Relaxed point defects in TiV2ZnC2 (P63/mmc)

Each is one defect in a periodic cell, named by the atoms that it adds and removes. Nearby atoms may have rearranged, and its site needn't be the most stable one. Unless it was free, the lattice is the bulk crystal's, which may come from another functional.

One interstitial He atom (C28HeTi14V28Zn14), relaxed in r2SCAN with the lattice free:
85
Lattice="5.963 5.164 0 1.4908 -7.746 0 -0.0001 0 -17.8634" pbc="T T T"
Ti 2.996 -5.178 -17.805
Ti 1.51 -2.594 -17.811
Ti 4.492 -2.591 -17.811
Ti 0.016 -0.013 -17.811
Ti 3.004 -0.015 -17.805
Ti 5.984 -0.014 -17.811
Ti 4.492 2.574 -17.805
C 1.509 -4.317 -16.48
C 4.49 -4.315 -16.478
C 3.002 -1.734 -16.48
C 5.982 -1.734 -16.483
C 1.509 0.847 -16.478
C 4.493 0.849 -16.478
C 5.982 3.432 -16.48
V 1.507 -6.038 -15.498
V 2.999 -3.454 -15.499
V 5.982 -3.453 -15.498
V 1.51 -0.875 -15.499
V 4.493 -0.874 -15.498
V 3.001 1.709 -15.499
V 5.983 1.71 -15.499
Zn 2.998 -5.175 -13.37
Zn 1.509 -2.594 -13.37
Zn 4.489 -2.597 -13.369
Zn 0.022 -0.012 -13.369
Zn 3 -0.015 -13.37
Zn 5.98 -0.009 -13.369
Zn 4.493 2.571 -13.37
V 1.507 -6.036 -11.241
V 2.997 -3.454 -11.241
V 5.981 -3.453 -11.241
V 1.509 -0.874 -11.241
V 4.491 -0.873 -11.241
V 2.999 1.71 -11.242
V 5.982 1.712 -11.241
C 1.507 -4.315 -10.259
C 4.488 -4.314 -10.261
C 3 -1.734 -10.259
C 5.981 -1.733 -10.262
C 1.508 0.848 -10.261
C 4.491 0.85 -10.261
C 5.981 3.432 -10.259
Ti 2.995 -5.177 -8.934
Ti 1.508 -2.593 -8.927
Ti 4.489 -2.592 -8.931
Ti 0.016 -0.012 -8.93
Ti 3.002 -0.014 -8.934
Ti 5.982 -0.011 -8.931
Ti 4.49 2.575 -8.934
C 1.503 -6.041 -7.599
C 2.996 -3.45 -7.615
C 5.979 -3.447 -7.599
C 1.506 -0.876 -7.615
C 4.496 -0.874 -7.599
C 2.999 1.71 -7.622
C 5.985 1.71 -7.616
V 1.516 -4.312 -6.61
V 4.481 -4.321 -6.632
V 2.993 -1.727 -6.61
V 5.98 -1.733 -6.624
V 1.518 0.845 -6.632
V 4.489 0.86 -6.632
V 5.979 3.423 -6.611
Zn 2.894 -5.364 -4.437
Zn 3.984 -2.96 -4.448
Zn 1.51 -2.597 -4.438
Zn 0.599 -0.271 -4.448
Zn 3.221 -0.011 -4.437
Zn 5.915 0.614 -4.448
Zn 4.38 2.759 -4.437
He 5.991 -1.735 -4.133
V 1.519 -4.31 -2.265
V 2.99 -1.728 -2.265
V 5.982 -1.734 -2.265
V 5.982 3.419 -2.265
V 4.48 -4.324 -2.244
V 1.523 0.843 -2.244
V 4.489 0.863 -2.244
C 1.505 -6.042 -1.28
C 2.998 -3.45 -1.26
C 5.98 -3.448 -1.28
C 1.506 -0.877 -1.26
C 4.498 -0.874 -1.28
C 3.001 1.709 -1.253
C 5.988 1.708 -1.26
